Relaxed point defects in KBa3Ir6O19 (R3)

Each is one defect in a periodic cell, named by the atoms that it adds and removes. Nearby atoms may have rearranged, and its site needn't be the most stable one. Unless it was free, the lattice is the bulk crystal's, which may come from another functional.

One O vacancy (Ba6Ir12K2O37, net moment 0.4 μB), relaxed in r2SCAN:
57
Lattice="-6.6765 -3.8547 5.4288 6.6765 -3.8547 5.4288 0 7.7094 5.4288" pbc="T T T"
K 0 0 2.494
O -4.233 -2.438 3.463
O 4.229 -2.447 3.463
O 0.005 4.886 3.463
Ir -2.262 -2.523 3.573
Ir 3.316 -0.697 3.573
Ir -1.055 3.22 3.573
Ir 1.052 -3.227 4.561
O 1.907 -1.49 4.614
O -2.244 -0.906 4.614
Ir -3.321 0.702 4.561
O 0.337 2.397 4.614
Ir 2.268 2.525 4.561
O -2.394 -3.545 5.24
O 4.267 -0.301 5.24
O -1.873 3.846 5.24
O 2.406 -3.945 5.759
O -4.62 -0.111 5.759
O 2.214 4.056 5.759
O -0.006 -2.788 6.186
O -2.411 1.399 6.186
O 2.417 1.388 6.186
Ba -2.467 -1.443 7.154
Ba 2.484 -1.415 7.154
Ba -0.016 2.858 7.154
O -1.893 -3.867 7.938
O 4.295 0.295 7.938
O -2.403 3.573 7.938
O 2.266 -3.664 8.466
O -4.306 -0.13 8.466
O 2.04 3.794 8.466
O -4.295 -2.867 8.824
O 4.63 -2.286 8.824
O -0.335 5.153 8.824
Ba -0.014 -5.346 10.017
Ba -4.622 2.685 10.017
Ba 4.637 2.661 10.017
O -2.437 -1.409 10.089
O 2.438 -1.406 10.089
O -0.002 2.815 10.089
K 0 0 11.125
O -0.346 -2.549 11.581
O 2.381 0.975 11.581
O -2.035 1.575 11.581
Ir -2.264 -2.521 11.716
Ir 3.315 -0.7 11.716
Ir -1.051 3.221 11.716
Ir 1.051 -3.241 12.695
Ir -3.332 0.71 12.695
Ir 2.281 2.53 12.695
O -0.008 -4.893 12.819
O 1.915 -1.511 12.751
O -2.266 -0.903 12.751
O 0.351 2.414 12.751
O 4.241 2.439 12.819
O -4.233 2.454 12.819
O 0 0 16.076
